Relaxed crystal structures

KFeAlH6 (Imma), relaxed in r2SCAN:
{"group": "Imma", "cell": {"a": 6.094, "b": 6.092, "c": 8.409}, "sites": [["K", "4e", 0, 0.25, 0.6364], ["Fe", "4a", 0, 0, 0], ["Al", "4c", 0.25, 0.25, 0.25], ["H", "4e", 0, 0.25, 0.9311], ["H", "4e", 0, 0.25, 0.3442], ["H", "16j", 0.192, 0.0276, 0.1275]]}

K3Mg2H7 (I4/mmm), relaxed in r2SCAN:
{"group": "I4/mmm", "cell": {"a": 4.003, "c": 21.491}, "sites": [["K", "2a", 0, 0, 0], ["K", "4e", 0, 0, 0.1833], ["Mg", "4e", 0, 0, 0.4068], ["H", "2b", 0, 0, 0.5], ["H", "4e", 0, 0, 0.314], ["H", "8g", 0, 0.5, 0.0927]]}

KLiBeH4 (Pnma), relaxed in r2SCAN:
{"group": "Pnma", "cell": {"a": 10.482, "b": 5.01, "c": 6.957}, "sites": [["K", "4c", 0.5028, 0.25, 0.7192], ["Li", "4c", 0.2115, 0.25, 0.4022], ["Be", "4c", 0.3162, 0.25, 0.106], ["H", "4c", 0.178, 0.25, 0.1335], ["H", "4c", 0.372, 0.25, 0.3003], ["H", "8d", 0.3631, 0.0223, 0.0082]]}
